Relaxed structures from a DFT study of Si on As's site at the Ga core of the 30° Shockley partial in GaAs (F-43m)

They can include metastable forms and reference structures, such as a clean host or a free molecule. Learned potentials proposed many of the starting structures, and made any amorphous part.

The defect in the dipole's cell (As287Ga288Si, charge +1), relaxed in r2SCAN:
576
Lattice="21.4436 -19.6645 0.9696 20.3312 19.6645 -0.8532 0 0 16.0337" pbc="T T T"
As 12.494 9.402 -0.357
Ga 28.723 10.222 -0.281
As 17.195 6.133 -0.18
Ga 26.454 6.945 -0.198
As 19.487 9.396 -0.163
As 26.424 9.394 -0.206
Ga 14.827 10.211 -0.234
Ga 21.802 10.209 -0.156
As 14.851 12.675 -0.212
Ga 24.112 13.48 -0.151
As 21.916 2.852 -0.06
Ga 17.262 3.682 -0.111
Ga 24.219 3.671 -0.083
As 24.152 6.123 -0.143
Ga 19.515 6.943 -0.146
As 21.803 12.664 -0.126
Ga 17.182 13.487 -0.137
As 17.244 15.947 -0.055
As 24.135 15.934 -0.08
Ga 19.578 16.779 -0.026
As 12.97 -0.457 0.144
As 19.736 -0.413 0.078
Ga 15.216 0.413 0.058
Ga 22.041 0.4 0.067
Ga 12.989 -2.917 0.288
Ga 26.879 -2.855 0.266
As 29.295 -6.943 0.409
As 31.632 -3.61 0.411
Ga 10.729 -6.303 0.469
Ga 31.624 -6.087 0.499
As 10.757 -3.895 0.475
As 8.393 -7.009 0.598
Ga 6.099 -2.9 0.718
Ga 33.988 -2.872 0.811
As 6.137 -0.426 0.857
Ga 3.899 0.444 0.962
As 34.281 -0.404 1.126
As 41.208 -0.421 1.097
Ga 38.92 0.42 1.153
As 4.219 2.885 1.199
Ga 6.582 3.686 1.265
As 6.637 6.142 1.369
Ga 34.544 3.795 1.454
As 34.543 6.223 1.516
Ga 32.185 0.639 1.647
Ga 8.982 6.925 1.56
Ga 11.327 10.243 1.622
As 11.428 2.808 1.684
As 32.246 3.036 1.652
As 13.69 6.128 1.725
Ga 29.909 6.991 1.683
As 29.895 9.43 1.702
As 9.581 -0.621 1.763
Ga 13.745 3.672 1.802
Ga 27.67 3.695 1.842
As 27.62 6.145 1.799
Ga 16.017 6.944 1.809
As 15.999 9.402 1.784
As 22.959 9.391 1.844
Ga 18.324 10.213 1.837
Ga 25.267 10.206 1.807
As 25.261 12.656 1.834
As 18.435 2.857 1.917
As 25.385 2.852 1.925
Ga 20.746 3.672 1.929
As 20.679 6.125 1.867
Ga 22.99 6.939 1.859
As 18.337 12.67 1.868
Ga 20.658 13.487 1.889
Ga 25.554 0.398 2.042
As 20.707 15.944 1.968
Ga 23.024 16.776 1.953
As 16.282 -0.415 2.118
As 23.244 -0.416 2.07
Si 30.156 -0.415 2.096
Ga 11.766 0.395 2.077
Ga 18.58 0.409 2.078
As 18.733 -16.782 2.193
Ga 21.049 -15.952 2.167
As 21.109 -13.498 2.245
As 21.053 -3.68 2.197
Ga 16.412 -2.867 2.219
Ga 23.367 -2.868 2.203
Ga 23.431 -12.681 2.259
Ga 16.519 -12.648 2.298
As 16.51 -10.204 2.329
As 23.452 -10.225 2.289
Ga 18.821 -9.394 2.287
Ga 25.777 -9.414 2.336
As 25.772 -6.957 2.312
As 18.796 -6.944 2.274
Ga 21.109 -6.132 2.26
As 14.119 -3.703 2.307
As 28.084 -3.682 2.299
Ga 30.403 -2.781 2.348
Ga 14.158 -6.155 2.35
Ga 28.097 -6.135 2.385
Ga 9.556 -3.009 2.406
As 30.448 -10.264 2.489
Ga 11.876 -9.435 2.463
As 11.863 -6.995 2.494
As 32.787 -6.946 2.544
Ga 7.232 -6.199 2.614
Ga 35.125 -6.16 2.749
As 7.25 -3.756 2.667
Ga 7.492 0.414 2.744
As 35.171 -3.692 2.825
Ga 37.523 -2.89 2.922
As 2.828 -0.424 2.97
Ga 0.546 0.423 3.026
As 37.714 -0.423 3.128
Ga 35.445 0.463 3.169
As 7.797 2.826 3.258
As 35.619 2.911 3.438
Ga 33.386 6.992 3.55
Ga 10.172 3.584 3.61
As 10.164 6.068 3.597
Ga 31.034 3.791 3.669
As 31.069 6.219 3.68
Ga 12.494 6.925 3.703
As 12.494 9.4 3.654
Ga 28.734 10.227 3.719
As 14.929 2.853 3.849
As 17.19 6.125 3.829
Ga 26.457 6.955 3.808
As 19.488 9.395 3.844
As 26.43 9.404 3.801
Ga 14.824 10.217 3.775
As 14.842 12.684 3.798
As 21.919 2.854 3.943
As 28.795 2.893 3.873
Ga 17.255 3.671 3.9
Ga 24.219 3.674 3.918
As 24.156 6.127 3.862
Ga 19.511 6.939 3.863
Ga 21.805 10.211 3.852
As 21.815 12.668 3.881
Ga 17.175 13.489 3.871
Ga 24.128 13.489 3.855
As 24.179 15.947 3.925
Ga 28.975 0.443 3.971
As 17.226 15.948 3.953
Ga 19.557 16.776 3.982
As 19.773 -0.417 4.072
As 26.69 -0.413 4.094
Ga 15.06 0.409 4.091
Ga 22.067 0.403 4.054
As 22.185 -16.781 4.165
Ga 24.516 -15.951 4.18
Ga 17.604 -15.944 4.217
As 17.581 -3.688 4.22
As 24.547 -3.684 4.231
Ga 19.884 -2.868 4.191
As 12.735 -0.436 4.199
As 17.644 -13.49 4.291
As 24.584 -13.498 4.266
Ga 19.959 -12.673 4.259
Ga 26.917 -12.688 4.333
As 19.97 -10.219 4.29
Ga 15.351 -9.409 4.347
Ga 22.288 -9.405 4.29
As 15.329 -6.962 4.339
As 22.272 -6.95 4.274
Ga 17.634 -6.139 4.28
Ga 24.594 -6.14 4.3
Ga 12.942 -2.884 4.3
Ga 26.871 -2.867 4.257
As 13.049 -10.24 4.433
As 26.948 -10.229 4.354
As 29.291 -6.947 4.419
As 31.631 -3.628 4.421
Ga 29.282 -9.419 4.467
Ga 10.671 -6.139 4.485
Ga 31.622 -6.104 4.521
As 10.638 -3.661 4.498
As 8.384 -6.991 4.603
Ga 6.168 -2.902 4.719
Ga 33.982 -2.892 4.831
As 6.413 -0.438 4.814
Ga 4.087 0.417 4.933
As 41.129 -0.422 5.108
As 34.254 -0.419 5.16
Ga 38.84 0.425 5.17
As 4.249 2.873 5.197
Ga 6.598 3.675 5.259
As 6.647 6.136 5.366
Ga 34.531 3.776 5.485
As 34.531 6.208 5.541
Ga 32.172 0.655 5.642
Ga 8.988 6.924 5.562
Ga 11.329 10.239 5.634
As 11.388 2.784 5.716
As 32.211 3.04 5.679
As 13.679 6.11 5.738
Ga 29.901 6.998 5.703
As 29.892 9.436 5.708
Ga 13.726 3.647 5.819
As 27.609 6.158 5.814
Ga 16.01 6.935 5.816
As 15.997 9.395 5.788
Ga 18.323 10.209 5.843
Ga 25.266 10.201 5.816
As 25.256 12.649 5.848
As 18.441 2.857 5.922
As 25.365 2.856 5.935
Ga 20.75 3.671 5.935
Ga 27.643 3.712 5.869
As 20.681 6.123 5.873
Ga 22.991 6.937 5.865
As 22.959 9.388 5.852
As 18.339 12.667 5.869
Ga 20.66 13.487 5.89
Ga 23.03 16.782 5.944
Ga 18.598 0.408 6.049
As 20.713 15.945 5.962
As 16.306 -0.421 6.064
As 23.201 -0.422 6.086
As 30.095 -0.419 6.08
Ga 25.491 0.403 6.061
As 18.717 -16.782 6.208
Ga 21.038 -15.95 6.178
As 21.045 -3.685 6.211
Ga 16.414 -2.872 6.212
Ga 23.357 -2.873 6.212
As 21.102 -13.497 6.256
Ga 16.51 -12.657 6.314
Ga 23.424 -12.675 6.269
As 16.504 -10.211 6.345
As 23.45 -10.221 6.298
Ga 18.815 -9.4 6.3
Ga 25.777 -9.412 6.347
As 25.772 -6.954 6.322
As 18.79 -6.949 6.288
Ga 14.162 -6.159 6.344
Ga 21.103 -6.137 6.272
As 14.121 -3.708 6.285
As 28.064 -3.676 6.311
Ga 11.629 0.384 6.273
Ga 11.876 -9.44 6.437
As 11.865 -7.001 6.434
Ga 28.1 -6.139 6.398
Ga 30.403 -2.869 6.375
As 30.45 -10.266 6.496
As 32.789 -6.951 6.561
Ga 7.227 -6.212 6.632
Ga 9.524 -3.008 6.623
As 7.226 -3.773 6.712
Ga 35.122 -6.15 6.766
As 35.162 -3.68 6.855
Ga 37.516 -2.884 6.935
As 2.859 -0.415 6.904
Ga 7.352 0.435 6.943
Ga 0.567 0.423 6.973
As 37.664 -0.417 7.157
As 9.518 -0.615 7.254
Ga 35.374 0.458 7.278
As 7.76 2.852 7.286
As 35.599 2.908 7.472
Ga 10.151 3.601 7.633
As 10.156 6.079 7.609
Ga 33.369 7.009 7.571
Ga 31.038 3.777 7.735
As 31.06 6.213 7.691
Ga 12.491 6.926 7.713
As 12.496 9.399 7.663
Ga 28.722 10.221 7.728
As 17.197 6.132 7.836
Ga 26.449 6.95 7.828
As 26.423 9.397 7.813
Ga 14.828 10.214 7.78
As 14.852 12.678 7.8
As 14.952 2.85 7.856
As 28.789 2.89 7.872
Ga 17.264 3.681 7.905
Ga 24.212 3.672 7.938
As 24.149 6.124 7.874
Ga 19.516 6.942 7.87
As 19.488 9.395 7.852
Ga 21.804 10.208 7.86
As 21.804 12.663 7.889
Ga 17.184 13.488 7.874
Ga 24.113 13.479 7.864
As 24.135 15.933 7.934
Ga 28.916 0.447 8.041
As 21.911 2.851 7.957
As 17.245 15.946 7.95
Ga 19.577 16.78 7.982
As 19.73 -0.415 8.09
As 26.649 -0.423 8.079
Ga 15.219 0.412 8.075
Ga 22.032 0.399 8.076
As 22.192 -16.783 8.162
Ga 24.523 -15.955 8.176
Ga 17.585 -15.949 8.233
As 17.564 -3.683 8.231
As 24.536 -3.69 8.239
Ga 19.87 -2.866 8.201
As 12.972 -0.457 8.161
As 17.638 -13.495 8.304
As 24.587 -13.5 8.266
Ga 19.953 -12.677 8.27
Ga 26.923 -12.698 8.334
As 19.969 -10.223 8.299
Ga 22.286 -9.408 8.3
As 22.27 -6.955 8.283
Ga 17.622 -6.136 8.29
Ga 24.59 -6.145 8.31
Ga 12.989 -2.917 8.305
Ga 26.854 -2.872 8.279
As 13.028 -10.21 8.444
As 26.95 -10.235 8.361
Ga 15.339 -9.404 8.358
As 15.314 -6.954 8.351
As 29.291 -6.948 8.431
Ga 29.283 -9.422 8.474
Ga 10.73 -6.303 8.484
Ga 31.621 -6.096 8.529
As 10.758 -3.895 8.492
As 31.643 -3.612 8.452
As 8.393 -7.009 8.609
Ga 6.099 -2.901 8.732
Ga 33.997 -2.814 8.864
As 6.138 -0.427 8.869
Ga 3.9 0.444 8.971
As 41.201 -0.419 9.092
Ga 38.908 0.419 9.145
As 34.135 -0.361 9.248
As 4.221 2.885 9.214
Ga 6.583 3.685 9.281
As 6.638 6.142 9.386
Ga 34.482 3.763 9.516
As 34.527 6.2 9.548
Ga 8.983 6.924 9.577
Ga 11.329 10.242 9.641
As 11.429 2.807 9.701
As 32.186 3.002 9.704
As 13.692 6.125 9.742
Ga 29.895 7.013 9.708
As 29.889 9.447 9.716
As 9.581 -0.621 9.779
Ga 13.746 3.67 9.819
As 27.614 6.143 9.823
Ga 16.019 6.943 9.824
As 16.001 9.401 9.797
Ga 25.267 10.208 9.827
As 18.436 2.857 9.935
As 25.374 2.855 9.949
Ga 20.747 3.671 9.95
Ga 27.663 3.69 9.903
As 20.68 6.124 9.885
Ga 22.99 6.938 9.879
As 22.959 9.391 9.862
Ga 18.326 10.213 9.852
As 18.339 12.67 9.881
As 25.26 12.658 9.852
Ga 20.659 13.488 9.903
As 30.03 -0.415 10.034
As 20.707 15.945 9.979
Ga 23.024 16.776 9.966
As 16.285 -0.415 10.136
As 23.207 -0.423 10.091
Ga 11.766 0.394 10.094
Ga 18.584 0.409 10.097
Ga 25.498 0.403 10.075
As 18.728 -16.785 10.209
Ga 21.044 -15.954 10.18
As 21.043 -3.686 10.215
Ga 16.413 -2.866 10.237
Ga 23.355 -2.874 10.224
As 21.107 -13.5 10.262
Ga 16.501 -12.659 10.323
Ga 23.428 -12.683 10.275
As 16.503 -10.213 10.348
As 23.45 -10.228 10.307
Ga 18.814 -9.401 10.306
As 18.79 -6.95 10.292
As 25.766 -6.961 10.331
Ga 21.102 -6.137 10.279
As 14.119 -3.701 10.324
As 28.047 -3.687 10.324
Ga 25.775 -9.417 10.353
Ga 14.158 -6.154 10.368
Ga 28.091 -6.144 10.407
Ga 9.555 -3.009 10.422
Ga 30.364 -2.835 10.369
Ga 32.158 0.66 10.4
As 30.45 -10.264 10.507
Ga 11.875 -9.432 10.483
As 11.862 -6.992 10.511
As 32.794 -6.946 10.565
Ga 7.233 -6.2 10.629
As 7.249 -3.756 10.683
Ga 35.134 -6.156 10.764
As 35.192 -3.695 10.841
Ga 7.489 0.413 10.76
Ga 37.546 -2.89 10.935
As 2.83 -0.424 10.977
Ga 0.549 0.424 11.026
As 37.782 -0.434 11.135
Ga 35.504 0.379 11.207
As 7.796 2.825 11.275
As 35.619 2.864 11.457
Ga 10.171 3.583 11.627
As 10.165 6.067 11.614
Ga 33.376 7.002 11.573
Ga 31.076 3.854 11.721
As 31.05 6.267 11.703
Ga 12.494 6.923 11.72
As 12.497 9.396 11.67
Ga 28.731 10.233 11.74
As 17.191 6.126 11.846
Ga 26.458 6.954 11.833
As 26.429 9.405 11.82
Ga 14.827 10.213 11.789
As 14.85 12.676 11.81
As 14.93 2.853 11.867
As 28.84 2.862 11.882
Ga 17.255 3.672 11.918
Ga 24.219 3.673 11.949
As 24.157 6.126 11.883
Ga 19.512 6.94 11.881
As 19.488 9.396 11.861
Ga 21.805 10.213 11.869
As 21.813 12.67 11.898
Ga 17.18 13.484 11.888
Ga 24.127 13.491 11.873
As 24.176 15.95 11.942
As 21.919 2.854 11.966
As 17.238 15.941 11.969
Ga 19.566 16.774 11.997
As 19.772 -0.416 12.097
As 26.632 -0.423 12.11
Ga 15.062 0.409 12.109
Ga 22.066 0.404 12.09
Ga 28.915 0.382 12.061
As 22.186 -16.781 12.176
Ga 17.581 -15.953 12.231
Ga 24.516 -15.951 12.193
As 17.581 -3.687 12.238
Ga 19.883 -2.867 12.211
As 12.736 -0.435 12.216
As 17.643 -13.497 12.306
As 24.586 -13.497 12.282
Ga 19.955 -12.677 12.275
Ga 26.919 -12.686 12.349
As 19.968 -10.222 12.306
Ga 22.285 -9.408 12.307
As 22.268 -6.954 12.292
Ga 17.634 -6.138 12.298
Ga 24.588 -6.145 12.321
As 24.533 -3.692 12.251
Ga 12.942 -2.883 12.316
Ga 26.849 -2.869 12.295
As 26.952 -10.225 12.371
Ga 15.352 -9.404 12.365
As 15.33 -6.958 12.356
As 29.299 -6.938 12.436
As 31.658 -3.589 12.434
As 13.051 -10.231 12.452
Ga 29.286 -9.412 12.483
Ga 10.67 -6.136 12.502
Ga 31.628 -6.076 12.527
As 10.637 -3.658 12.515
As 8.382 -6.986 12.621
Ga 6.167 -2.903 12.736
Ga 34.04 -2.855 12.848
As 6.408 -0.439 12.831
Ga 4.081 0.417 12.949
Ga 32.251 0.647 12.897
As 41.168 -0.426 13.121
As 34.389 -0.431 13.233
Ga 38.895 0.423 13.174
As 4.247 2.873 13.213
Ga 6.597 3.675 13.275
As 6.647 6.136 13.383
Ga 34.515 3.771 13.478
As 34.54 6.206 13.55
Ga 8.987 6.925 13.578
Ga 11.329 10.244 13.644
As 11.387 2.784 13.733
As 32.238 2.98 13.659
Ga 29.896 7.017 13.727
As 29.889 9.45 13.733
Ga 13.725 3.647 13.836
As 13.678 6.11 13.755
As 27.617 6.141 13.828
Ga 16.009 6.935 13.834
As 15.996 9.394 13.807
Ga 25.265 10.203 13.834
As 18.44 2.858 13.941
Ga 27.675 3.685 13.871
As 20.681 6.125 13.892
Ga 22.991 6.938 13.884
As 22.958 9.39 13.87
Ga 18.323 10.209 13.862
As 18.339 12.667 13.89
As 25.254 12.651 13.866
Ga 20.659 13.488 13.91
As 30.254 -0.339 14.021
As 25.383 2.854 13.958
Ga 20.75 3.672 13.956
As 20.712 15.945 13.984
Ga 23.029 16.783 13.964
As 16.306 -0.42 14.084
As 23.217 -0.419 14.12
Ga 18.598 0.409 14.072
Ga 25.514 0.401 14.114
As 18.727 -16.78 14.214
Ga 21.042 -15.948 14.19
As 21.047 -3.683 14.23
Ga 16.414 -2.871 14.23
Ga 23.359 -2.87 14.238
As 21.107 -13.494 14.27
Ga 16.511 -12.654 14.325
Ga 23.427 -12.672 14.285
As 23.454 -10.217 14.315
Ga 18.818 -9.397 14.317
As 18.792 -6.946 14.305
As 25.779 -6.946 14.338
Ga 21.105 -6.135 14.291
As 14.121 -3.706 14.302
As 28.082 -3.658 14.325
Ga 11.627 0.384 14.29
As 16.508 -10.208 14.36
Ga 25.781 -9.405 14.363
Ga 14.163 -6.156 14.361
Ga 28.108 -6.121 14.411
Ga 30.407 -2.781 14.356
As 30.451 -10.264 14.512
Ga 11.875 -9.434 14.454
As 11.865 -6.996 14.451
As 32.792 -6.945 14.566
Ga 9.523 -3.007 14.641
Ga 7.226 -6.212 14.653
As 7.224 -3.773 14.731
Ga 35.132 -6.165 14.778
As 35.188 -3.705 14.861
As 2.861 -0.415 14.928
Ga 37.536 -2.888 14.952
Ga 0.571 0.424 15.001
Ga 7.348 0.434 14.961
As 37.766 -0.428 15.173
Ga 35.51 0.459 15.225
As 9.515 -0.614 15.271
As 7.758 2.852 15.303
As 35.63 2.911 15.456
Ga 10.149 3.601 15.649
As 10.155 6.079 15.625
Ga 33.377 7.016 15.567
Ga 31.07 3.764 15.672
As 31.075 6.205 15.695
Ga 12.489 6.929 15.729
As 14.95 2.851 15.874
As 28.826 2.87 15.877
As 26.762 -0.402 16.097
Ga 29.1 0.424 16.081
As 22.192 -16.781 16.179
Ga 24.523 -15.954 16.194
Ga 17.604 -15.941 16.24
As 17.566 -3.681 16.248
Ga 19.872 -2.863 16.22
As 17.651 -13.488 16.314
As 24.588 -13.499 16.282
Ga 19.962 -12.671 16.284
As 19.975 -10.217 16.315
Ga 22.292 -9.402 16.316
As 22.279 -6.948 16.299
Ga 17.624 -6.133 16.307
Ga 24.599 -6.134 16.327
As 24.556 -3.679 16.256
Ga 26.923 -12.696 16.351
As 26.952 -10.233 16.377
Ga 15.343 -9.4 16.372
As 15.316 -6.951 16.367
As 13.031 -10.205 16.457
Ga 29.284 -9.417 16.489
